Relaxed structures: P-6m2 WC(10-11) on Cmcm Fe3Al2Si4(001)

6 cells of WC(10-11) on 3 of Fe3Al2Si4(001), with [11-2-3] along [310]; the film is strained by +0.4% and −0.8% in the plane and +0.2% along its normal. The learned potential PET-MAD placed the film on the substrate, for up to three pairs of terminations. DFT then relaxed up to 6 Å on each side of the interface, with the rest of the substrate held and the rest of the film rigid, and the same atoms of each slab alone.

The interface (18 Al, 42 C, 27 Fe, 36 Si and 42 W atoms), relaxed in r2SCAN+rVV10:
165
Lattice="5.431 6.0519 0 -5.431 6.0519 0 0 0 40.32" pbc="T T F"
Si -0.001 2.243 6.692
Si -1.813 4.209 6.681
Si 1.808 4.209 6.681
Si -1.811 8.294 6.692
Si 1.809 8.294 6.692
Si -0.003 10.261 6.681
Al -3.624 6.695 7.532
Al -0.003 6.695 7.532
Al 3.617 6.695 7.532
Fe -3.621 4.214 7.897
Fe 0 4.214 7.897
Fe 3.62 4.214 7.897
Fe -0.001 1.758 9.083
Si -1.81 3.074 9.099
Si 1.81 3.074 9.099
Si -1.813 5.482 9.057
Si 1.808 5.482 9.057
Fe -1.812 7.81 9.083
Fe 1.809 7.81 9.083
Si 0 9.126 9.099
Si -0.002 11.534 9.057
Fe -3.623 4.232 10.319
Fe -0.002 4.232 10.319
Fe 3.619 4.232 10.319
Al -3.622 6.73 10.453
Al -0.001 6.73 10.453
Al 3.62 6.73 10.453
Si 0.001 2.167 11.432
Si -1.809 8.219 11.432
Si 1.811 8.219 11.432
Si -1.81 3.865 11.686
Si 1.81 3.865 11.686
Si 0 9.917 11.686
Al -3.621 5.356 12.645
Al 0 5.356 12.645
Al 3.621 5.356 12.645
Fe -3.621 7.864 12.805
Fe 0 7.864 12.805
Fe 3.621 7.864 12.805
Si 0 0.555 14.042
Si 0 2.921 14.042
Fe -1.81 4.272 14.042
Fe 1.81 4.272 14.042
Si -1.81 6.607 14.042
Si 1.81 6.607 14.042
Si -1.81 8.973 14.042
Si 1.81 8.973 14.042
Fe 0 10.324 14.042
Fe -3.634 7.881 15.283
Fe -0.002 7.86 15.254
Fe 3.641 7.893 15.295
Al 0.012 5.343 15.419
Al -3.65 5.363 15.447
Al 3.624 5.394 15.479
Si 1.845 3.842 16.387
Si -1.814 3.865 16.431
Si -0.05 9.894 16.421
Si -0.013 2.236 16.737
Si -1.804 8.195 16.706
Si 1.824 8.278 16.688
Al 0.112 6.746 17.531
Al -3.789 6.746 17.633
Fe -3.686 4.276 17.671
Al 3.657 6.759 17.693
Fe 3.573 4.236 17.833
Fe 0.104 4.275 17.84
Si -1.933 5.479 18.5
Fe 0.043 1.758 19.048
Fe -1.629 7.742 18.964
Fe 1.665 7.796 18.965
Si 1.953 2.942 19.098
Si 1.977 5.497 19.127
Si -0.129 11.375 19.335
Si -1.305 3.48 19.484
Fe -3.34 4.198 19.935
Al -0.193 6.308 20.089
Fe 3.51 4.021 20.439
Al 3.488 7.361 20.375
Si 0.243 8.95 20.387
Fe 0.659 4.164 20.481
Al -3.334 6.593 20.488
W 1.544 2.599 22.126
W -1.258 3.642 22.089
W 1.471 6.529 22.06
W -1.287 7.647 22.123
W -3.965 4.58 22.153
W 4.285 5.546 22.166
C 0.697 4.57 22.401
C -2.02 5.623 22.429
C -4.647 6.618 22.4
C 3.431 7.602 22.387
C 0.647 8.607 22.394
C -2.018 9.658 22.406
W -0.464 1.529 23.946
W 2.225 8.566 23.943
W 2.243 4.554 23.979
W -0.483 5.557 23.965
W -3.177 6.557 23.995
W -0.479 9.584 23.997
C 1.466 2.536 24.278
C -1.266 3.534 24.269
C -3.956 4.532 24.33
C 4.184 5.564 24.305
C 1.455 6.556 24.254
C -1.254 7.566 24.294
W 0.284 3.499 25.857
W -2.432 4.495 25.867
W 2.999 6.526 25.859
W 0.285 7.528 25.861
W -2.43 8.543 25.866
W 0.285 11.565 25.874
C -0.499 1.477 26.159
C 2.215 4.503 26.172
C -0.497 5.507 26.167
C -3.212 6.514 26.178
C 2.216 8.527 26.158
C -0.499 9.537 26.179
W 1.038 1.436 27.742
W -1.678 2.445 27.742
W 3.753 4.462 27.742
W 1.038 5.471 27.742
W -1.678 6.479 27.742
W 1.038 9.505 27.742
C 0.258 3.447 28.058
C -2.457 4.455 28.058
C 2.974 6.473 28.058
C 0.258 7.481 28.058
C -2.457 8.49 28.058
C 0.258 11.516 28.058
W 1.799 3.417 29.636
W -0.916 4.426 29.636
W -3.632 5.434 29.636
W 4.515 6.443 29.636
W 1.799 7.451 29.636
W -0.916 8.46 29.636
C 1.017 1.391 29.941
C -1.699 2.4 29.941
C 3.732 4.417 29.941
C 1.017 5.426 29.941
C -1.699 6.434 29.941
C 1.017 9.46 29.941
W -0.156 2.37 31.544
W -2.871 3.379 31.544
W 2.56 5.396 31.544
W -0.156 6.405 31.544
W -2.871 7.413 31.544
W -0.156 10.439 31.544
C 1.784 3.382 31.84
C -0.932 4.391 31.84
C -3.647 5.4 31.84
C 4.499 6.408 31.84
C 1.784 7.417 31.84
C -0.932 8.425 31.84
W 0.616 4.381 33.394
W -2.099 5.39 33.394
W -4.815 6.399 33.394
W 3.332 7.407 33.394
W 0.616 8.416 33.394
W -2.099 9.425 33.394
C -0.182 2.3 33.681
C -2.897 3.308 33.681
C 2.534 5.325 33.681
C -0.182 6.334 33.681
C -2.897 7.343 33.681
C -0.182 10.369 33.681

The strained slab of P-6m2 WC(10-11) alone (42 C and 42 W atoms), relaxed in r2SCAN+rVV10:
84
Lattice="5.431 6.0519 0 -5.431 6.0519 0 0 0 25.6" pbc="T T F"
W 1.483 2.596 7.048
W -1.232 3.604 7.048
W -3.948 4.613 7.048
W 4.199 5.622 7.048
W 1.483 6.63 7.048
W -1.232 7.639 7.048
C 0.683 4.607 7.271
C -2.033 5.616 7.271
C -4.748 6.625 7.271
C 3.398 7.633 7.271
C 0.683 8.642 7.271
C -2.033 9.651 7.271
W -0.49 1.528 8.852
W 2.225 4.554 8.852
W -0.49 5.562 8.852
W -3.206 6.571 8.852
W 2.225 8.588 8.852
W -0.49 9.597 8.852
C 1.448 2.539 9.137
C -1.267 3.548 9.137
C -3.982 4.557 9.137
C 4.164 5.566 9.137
C 1.448 6.574 9.137
C -1.267 7.583 9.137
W 0.268 3.51 10.733
W -2.447 4.519 10.733
W 2.984 6.536 10.733
W 0.268 7.544 10.733
W -2.447 8.553 10.733
W 0.268 11.579 10.733
C -0.513 1.485 11.044
C 2.203 4.511 11.044
C -0.513 5.52 11.044
C -3.228 6.528 11.044
C 2.203 8.546 11.044
C -0.513 9.554 11.044
W 1.026 1.451 12.614
W -1.69 2.459 12.614
W 3.741 4.477 12.614
W 1.026 5.485 12.614
W -1.69 6.494 12.614
W 1.026 9.52 12.614
C 0.246 3.462 12.93
C -2.47 4.47 12.93
C 2.961 6.488 12.93
C 0.246 7.496 12.93
C -2.47 8.505 12.93
C 0.246 11.531 12.93
W 1.787 3.432 14.508
W -0.929 4.44 14.508
W -3.644 5.449 14.508
W 4.502 6.458 14.508
W 1.787 7.466 14.508
W -0.929 8.475 14.508
C 1.004 1.406 14.812
C -1.711 2.414 14.812
C 3.72 4.432 14.812
C 1.005 5.441 14.812
C -1.711 6.449 14.812
C 1.004 9.475 14.812
W -0.168 2.385 16.416
W -2.884 3.393 16.416
W 2.547 5.411 16.416
W -0.168 6.419 16.416
W -2.884 7.428 16.416
W -0.168 10.454 16.416
C 1.771 3.397 16.712
C -0.944 4.406 16.712
C -3.66 5.414 16.712
C 4.487 6.423 16.712
C 1.771 7.432 16.712
C -0.944 8.44 16.712
W 0.604 4.396 18.266
W -2.112 5.405 18.266
W -4.827 6.413 18.266
W 3.319 7.422 18.266
W 0.604 8.431 18.266
W -2.112 9.439 18.266
C -0.194 2.314 18.553
C -2.91 3.323 18.553
C 2.521 5.34 18.553
C -0.194 6.349 18.553
C -2.91 7.358 18.553
C -0.194 10.384 18.553

The interface (18 Al, 42 C, 27 Fe, 36 Si and 42 W atoms), relaxed in r2SCAN+rVV10:
165
Lattice="5.431 6.0519 0 -5.431 6.0519 0 0 0 40.32" pbc="T T F"
Al -3.622 6.747 6.657
Al -0.001 6.747 6.657
Al 3.62 6.747 6.657
Fe -3.619 4.319 6.891
Fe 0.001 4.319 6.891
Fe 3.622 4.319 6.891
Si -1.808 3.074 7.676
Si 1.812 3.074 7.676
Si 0.002 9.126 7.676
Si -1.808 5.475 7.926
Si 1.812 5.476 7.926
Si 0.002 11.527 7.926
Fe 0 1.764 8.045
Fe -1.81 7.816 8.045
Fe 1.81 7.816 8.045
Fe -3.625 4.233 9.243
Fe -0.004 4.233 9.243
Fe 3.617 4.233 9.243
Al -3.621 6.731 9.392
Al 0 6.731 9.392
Al 3.62 6.731 9.392
Si 0.001 2.186 10.323
Si -1.809 8.238 10.323
Si 1.811 8.238 10.323
Si -1.811 3.878 10.587
Si 1.809 3.878 10.587
Si -0.001 9.93 10.587
Al -3.621 5.356 11.553
Al 0 5.356 11.553
Al 3.621 5.356 11.553
Fe -3.621 7.864 11.714
Fe 0 7.864 11.714
Fe 3.621 7.864 11.714
Si 0 0.555 12.951
Si 0 2.921 12.951
Fe -1.81 4.272 12.951
Fe 1.81 4.272 12.951
Si -1.81 6.607 12.951
Si 1.81 6.607 12.951
Si -1.81 8.973 12.951
Si 1.81 8.973 12.951
Fe 0 10.324 12.951
Fe -3.621 7.864 14.187
Fe 0 7.864 14.187
Fe 3.621 7.864 14.187
Al -3.621 5.356 14.348
Al 0 5.356 14.348
Al 3.621 5.356 14.348
Si -1.831 3.861 15.309
Si 1.822 3.857 15.332
Si -0.009 9.892 15.25
Si -0.01 2.216 15.592
Si -1.804 8.201 15.556
Si 1.812 8.224 15.563
Al 0.033 6.738 16.547
Al 3.65 6.746 16.545
Fe -3.696 4.256 16.638
Al -3.709 6.763 16.552
Fe 3.672 4.229 16.679
Fe -0.022 4.233 16.777
Si -1.886 5.496 17.652
Si 1.852 5.446 17.814
Si 1.853 3.022 17.878
Si -1.833 3.124 17.897
Fe -1.764 7.777 17.875
Fe 1.794 7.83 17.867
Si 0.013 9.175 17.94
Fe -0.028 1.796 18.03
Si -0.009 11.559 18.056
Fe 3.566 4.14 19.119
Fe -3.496 4.335 19.07
Al 3.549 6.772 19.409
Fe 0.586 4.146 19.457
Al 0.332 6.669 19.573
Al -3.65 6.701 19.687
Si -1.504 4.58 20.038
Si -1.554 8.164 20.119
Si 1.882 8.701 20.415
Si -0.153 2.122 20.503
Si -0.034 10.298 20.483
Si 2.205 5.148 20.609
W 0.084 0.15 22.148
W 2.748 3.116 22.076
W 0.026 4.224 22.12
W -2.682 5.178 22.124
W 2.826 7.164 22.101
W 0.074 8.14 22.104
C -0.684 2.186 22.413
C 2.037 9.205 22.403
C -0.666 10.185 22.386
C 2.022 5.15 22.478
C -0.72 6.169 22.495
C -3.428 7.176 22.474
W 0.846 2.116 23.973
W -1.871 3.116 23.962
W 3.57 5.114 23.965
W 0.836 6.139 23.985
W -1.886 7.135 23.976
W 0.847 10.159 23.963
C 0.058 0.079 24.298
C 0.068 4.132 24.305
C -2.654 5.124 24.306
C 2.786 7.144 24.302
C 0.059 8.154 24.308
C -2.64 9.16 24.273
W 1.601 4.081 25.867
W -1.118 5.084 25.875
W -3.836 6.094 25.87
W 4.312 7.108 25.864
W 1.602 8.114 25.867
W -1.117 9.117 25.864
C 0.816 2.062 26.167
C -1.898 3.064 26.166
C 3.532 5.08 26.168
C 0.816 6.087 26.175
C -1.903 7.098 26.174
C 0.817 10.124 26.172
W -0.362 3.029 27.746
W -3.077 4.037 27.746
W 2.354 6.055 27.746
W -0.362 7.064 27.746
W -3.077 8.072 27.746
W -0.362 11.098 27.746
C 1.574 4.031 28.061
C -1.142 5.04 28.061
C -3.857 6.048 28.061
C 4.289 7.057 28.061
C 1.574 8.066 28.061
C -1.142 9.074 28.061
W 0.399 0.975 29.639
W 3.115 4.001 29.639
W 0.399 5.01 29.639
W -2.316 6.018 29.639
W 3.115 8.036 29.639
W 0.399 9.044 29.639
C -0.383 2.984 29.944
C -3.098 3.993 29.944
C 2.333 6.01 29.944
C -0.383 7.019 29.944
C -3.098 8.027 29.944
C -0.383 11.053 29.944
W 1.16 2.954 31.547
W -1.556 3.963 31.547
W -4.271 4.971 31.547
W 3.875 5.98 31.547
W 1.16 6.989 31.547
W -1.556 7.997 31.547
C 0.384 0.941 31.844
C 3.1 3.967 31.844
C 0.384 4.975 31.844
C -2.332 5.984 31.844
C 3.099 8.001 31.844
C 0.384 9.01 31.844
W -0.783 1.94 33.398
W 1.932 4.965 33.398
W -0.783 5.974 33.398
W -3.499 6.983 33.398
W 1.932 9 33.398
W -0.784 10.009 33.398
C 1.134 2.884 33.685
C -1.582 3.893 33.685
C -4.297 4.901 33.685
C 3.849 5.91 33.685
C 1.134 6.918 33.685
C -1.582 7.927 33.685

The slab of Cmcm Fe3Al2Si4(001) alone (18 Al, 27 Fe and 36 Si atoms), relaxed in r2SCAN+rVV10:
81
Lattice="5.431 6.0519 0 -5.431 6.0519 0 0 0 26.88" pbc="T T F"
Al -3.622 6.747 6.614
Al -0.001 6.747 6.614
Al 3.62 6.747 6.614
Fe -3.619 4.319 6.849
Fe 0.001 4.319 6.849
Fe 3.622 4.319 6.849
Si -1.808 3.074 7.633
Si 1.812 3.074 7.633
Si 0.002 9.126 7.633
Si -1.808 5.475 7.883
Si 1.812 5.476 7.883
Si 0.002 11.527 7.883
Fe 0 1.764 8.003
Fe -1.81 7.816 8.003
Fe 1.81 7.816 8.003
Fe -3.625 4.233 9.201
Fe -0.004 4.233 9.201
Fe 3.617 4.233 9.201
Al -3.621 6.731 9.35
Al 0 6.731 9.35
Al 3.62 6.731 9.35
Si 0.001 2.186 10.28
Si -1.809 8.238 10.28
Si 1.811 8.238 10.28
Si -1.811 3.878 10.545
Si 1.809 3.878 10.545
Si -0.001 9.93 10.545
Al -3.621 5.356 11.511
Al 0 5.356 11.511
Al 3.621 5.356 11.511
Fe -3.621 7.864 11.671
Fe 0 7.864 11.671
Fe 3.621 7.864 11.671
Si 0 0.555 12.908
Si 0 2.921 12.908
Fe -1.81 4.272 12.908
Fe 1.81 4.272 12.908
Si -1.81 6.607 12.908
Si 1.81 6.607 12.908
Si -1.81 8.973 12.908
Si 1.81 8.973 12.908
Fe 0 10.324 12.908
Fe -3.621 7.864 14.145
Fe 0 7.864 14.145
Fe 3.621 7.864 14.145
Al -3.621 5.356 14.305
Al 0 5.356 14.305
Al 3.621 5.356 14.305
Si -1.81 3.853 15.261
Si 1.81 3.853 15.261
Si 0 9.905 15.261
Si 0 2.171 15.522
Si -1.811 8.222 15.522
Si 1.81 8.222 15.522
Al -3.622 6.745 16.497
Al 0 6.745 16.496
Al 3.621 6.745 16.497
Fe -3.621 4.231 16.657
Fe 0 4.231 16.657
Fe 3.62 4.23 16.656
Fe 0 1.764 17.876
Si -1.811 3.074 17.904
Si 1.81 3.074 17.904
Si -1.811 5.476 17.854
Si 1.81 5.476 17.856
Fe -1.811 7.816 17.876
Fe 1.81 7.816 17.876
Si 0 9.126 17.903
Si -0.001 11.528 17.859
Fe -3.622 4.19 19.113
Fe 0 4.19 19.114
Fe 3.621 4.19 19.113
Al -3.621 6.657 19.432
Al -0.001 6.657 19.431
Al 3.62 6.657 19.433
Si 0 2.178 20.261
Si -1.811 4.226 20.301
Si 1.81 4.221 20.303
Si -1.81 8.231 20.262
Si 1.808 8.23 20.262
Si -0.001 10.268 20.305

The interface (18 Al, 42 C, 27 Fe, 36 Si and 42 W atoms), relaxed in r2SCAN+rVV10:
165
Lattice="5.431 6.0519 0 -5.431 6.0519 0 0 0 40.96" pbc="T T F"
Si 0.017 2.379 6.744
Si -1.793 8.431 6.744
Si 1.828 8.431 6.744
Al -3.617 6.731 7.426
Al 0.004 6.731 7.426
Al 3.624 6.731 7.426
Fe -3.62 4.289 7.887
Fe 0.001 4.289 7.887
Fe 3.621 4.289 7.887
Si -1.811 3.118 8.851
Si 1.809 3.118 8.851
Si -1.811 5.504 8.881
Si 1.81 5.504 8.881
Si -0.001 9.17 8.851
Si 0 11.556 8.881
Fe -0.002 1.771 9.017
Fe -1.813 7.823 9.017
Fe 1.808 7.823 9.017
Fe -3.623 4.229 10.258
Fe -0.002 4.229 10.258
Fe 3.619 4.229 10.258
Al -3.622 6.725 10.348
Al -0.001 6.725 10.348
Al 3.619 6.725 10.348
Si 0.001 2.164 11.333
Si -1.81 8.216 11.333
Si 1.811 8.216 11.333
Si -1.811 3.866 11.602
Si 1.81 3.866 11.602
Si -0.001 9.918 11.602
Al -3.621 5.356 12.559
Al 0 5.356 12.559
Al 3.621 5.356 12.559
Fe -3.621 7.864 12.72
Fe 0 7.864 12.72
Fe 3.621 7.864 12.72
Si 0 0.555 13.957
Si 0 2.921 13.957
Fe -1.81 4.272 13.957
Fe 1.81 4.272 13.957
Si -1.81 6.607 13.957
Si 1.81 6.607 13.957
Si -1.81 8.973 13.957
Si 1.81 8.973 13.957
Fe 0 10.324 13.957
Fe -3.621 7.864 15.193
Fe 0 7.864 15.193
Fe 3.621 7.864 15.193
Al -3.621 5.356 15.354
Al 0 5.356 15.354
Al 3.621 5.356 15.354
Si 1.769 3.831 16.233
Si -1.773 3.823 16.286
Si 0.003 9.93 16.331
Si 0.008 2.098 16.611
Si -1.82 8.276 16.614
Si 1.835 8.237 16.656
Al -0.038 6.793 17.549
Fe -3.521 4.252 17.582
Fe 3.436 4.279 17.647
Al -3.546 6.691 17.627
Fe 0.031 4.245 17.687
Al 3.702 6.682 17.719
Fe 0.114 1.721 18.912
Si 1.866 3.127 18.908
Si 1.697 5.577 18.902
Si -0.107 9.876 18.865
Si -1.807 3.06 19.036
Si -1.594 5.494 19.136
Fe 1.51 8.016 19.114
Fe -1.499 8.077 19.051
Fe -3.845 5.123 19.596
Fe 0.12 4.111 20.145
Fe 3.269 4.537 20.204
Si 5.075 5.872 20.266
Al -3.186 7.177 20.402
Al 0.152 6.471 20.73
Al 2.904 7.101 20.825
Si -0.1 2.11 21.11
Si -1.092 8.923 21.228
Si -3.495 4.093 21.412
W 1.084 4.149 22.519
W 3.795 5.13 22.584
W -4.368 6.158 22.594
W -1.636 3.124 22.69
W -1.678 7.1 22.743
W 1.05 8.136 22.671
C -2.466 5.105 22.921
C 0.285 6.111 22.931
C 3.004 7.131 22.926
C -2.401 9.155 22.914
C 0.309 10.182 22.852
C 0.292 2.135 22.983
W -0.891 1.119 24.491
W 1.835 2.146 24.479
W -3.611 4.151 24.51
W -0.882 5.14 24.494
W 1.827 6.155 24.482
W -0.877 9.195 24.488
C -1.679 3.145 24.83
C 1.052 4.15 24.782
C 3.763 5.148 24.803
C -4.394 6.179 24.804
C -1.663 7.185 24.83
C 1.041 8.185 24.818
W -0.126 3.176 26.382
W 2.587 4.186 26.378
W -2.847 6.204 26.382
W -0.124 7.208 26.387
W 2.584 8.215 26.387
W -0.132 11.249 26.382
C -0.912 1.17 26.684
C 1.804 2.177 26.68
C -3.632 4.197 26.686
C -0.91 5.199 26.684
C 1.804 6.205 26.68
C -0.913 9.237 26.683
W 0.627 1.2 28.259
W -2.089 4.226 28.259
W 0.627 5.235 28.259
W 3.342 6.244 28.259
W -2.089 8.261 28.259
W 0.627 9.27 28.259
C -0.153 3.224 28.575
C 2.563 4.233 28.575
C -2.868 6.25 28.575
C -0.153 7.259 28.575
C 2.563 8.267 28.575
C -0.153 11.293 28.575
W -1.327 2.245 30.153
W 1.388 3.254 30.153
W -4.043 5.271 30.153
W -1.327 6.28 30.153
W 1.388 7.289 30.153
W -1.327 10.315 30.153
C 0.606 1.245 30.458
C -2.11 4.271 30.458
C 0.606 5.28 30.458
C 3.321 6.288 30.458
C -2.11 8.306 30.458
C 0.606 9.315 30.458
W -0.567 4.301 32.061
W 2.149 5.31 32.061
W 4.864 6.318 32.061
W -3.282 7.327 32.061
W -0.567 8.335 32.061
W 2.149 9.344 32.061
C -1.343 2.28 32.358
C 1.373 3.289 32.358
C -4.058 5.306 32.358
C -1.343 6.315 32.358
C 1.373 7.323 32.358
C -1.343 10.349 32.358
W 0.205 2.29 33.912
W 2.921 3.298 33.912
W -2.51 5.316 33.912
W 0.205 6.324 33.912
W 2.921 7.333 33.912
W 0.205 10.359 33.912
C -0.593 4.371 34.199
C 2.123 5.38 34.199
C 4.838 6.389 34.199
C -3.308 7.397 34.199
C -0.593 8.406 34.199
C 2.123 9.415 34.199
